Relaxed point defects in Sc8C3N (R-3m)

Each is one defect in a periodic cell, named by the atoms that it adds and removes. Nearby atoms may have rearranged, and its site needn't be the most stable one. Unless it was free, the lattice is the bulk crystal's, which may come from another functional.

One interstitial N atom (C18N7Sc48), relaxed in r2SCAN with the lattice free:
73
Lattice="-3.2951 -1.9024 10.8742 -13.1962 -7.6188 10.8678 3.3142 -9.527 21.7516" pbc="T T T"
Sc -1.567 -0.933 1.41
Sc -8.247 -4.789 6.927
Sc -3.294 -1.93 6.921
C -4.953 -2.888 8.165
C -1.637 -2.888 8.166
Sc -6.612 -3.845 9.402
Sc 0.02 -3.847 9.404
Sc -3.296 -3.746 9.469
N -3.294 -1.93 10.877
Sc -3.291 -5.758 12.35
Sc -9.878 -5.731 12.346
Sc -6.583 -5.721 12.367
Sc 0 -5.724 12.37
C -11.537 -6.689 13.583
C -8.24 -6.694 13.592
C -4.944 -6.698 13.594
N -6.604 -3.841 13.596
C -3.293 -3.844 13.588
Sc -9.908 -7.664 14.794
Sc -13.195 -7.646 14.827
Sc -6.594 -7.648 14.839
Sc -8.243 -4.787 14.821
Sc -4.951 -4.768 14.798
Sc -1.637 -4.767 14.799
Sc -9.888 -9.551 17.783
Sc -13.204 -9.533 17.823
Sc -6.586 -9.549 17.803
Sc -8.218 -6.688 17.828
Sc -4.961 -6.686 17.829
Sc -1.633 -6.693 17.806
C -11.537 -10.504 19.028
N -6.589 -7.657 19.033
N -13.18 -7.638 19.026
C -9.892 -7.648 19.03
C -3.286 -7.648 19.033
N 0.003 -7.642 19.036
Sc -14.922 -8.643 20.338
Sc -11.563 -8.596 20.254
Sc -8.229 -8.582 20.256
Sc -4.95 -8.582 20.258
Sc -1.618 -8.6 20.259
Sc 1.741 -8.648 20.346
Sc -14.917 -10.455 23.153
Sc -11.557 -10.504 23.24
Sc -8.225 -10.521 23.241
Sc -4.946 -10.521 23.243
Sc -1.612 -10.507 23.245
N -13.178 -11.462 24.463
C -9.889 -11.455 24.466
C -3.283 -11.456 24.469
N -6.586 -11.446 24.466
C -4.936 -8.601 24.469
C -1.638 -8.599 24.471
Sc -11.542 -12.41 25.693
Sc -8.214 -12.417 25.67
Sc -4.957 -12.415 25.672
Sc -6.59 -9.555 25.697
Sc -3.287 -9.553 25.717
Sc 0.029 -9.57 25.676
Sc -11.539 -14.337 28.7
Sc -8.225 -14.336 28.701
Sc -6.582 -11.455 28.66
Sc -3.268 -11.439 28.705
C -9.882 -15.259 29.911
C -11.534 -12.405 29.904
C -8.232 -12.406 29.906
C -4.935 -12.41 29.908
Sc -13.175 -13.379 31.129
Sc -6.592 -13.383 31.132
Sc -9.884 -13.345 31.15
Sc -9.879 -15.357 34.031
Sc -13.195 -15.257 34.095
C -11.538 -16.215 35.333
